Relaxed structures from a DFT study of Hf2Al3 (Fdd2)

They can include metastable forms and reference structures, such as a clean host or a free molecule. Learned potentials proposed many of the starting structures, and made any amorphous part.

A crystal (Hf2Al3), relaxed in rev-vdW-DF2:
{"group": "Fdd2", "cell": {"a": 9.514, "b": 13.762, "c": 5.507}, "sites": [["Al", "8a", 0, 0, 0.6265], ["Al", "16b", 0.0673, 0.3861, 0.7461], ["Hf", "16b", 0.0648, 0.3029, 0.2556]]}
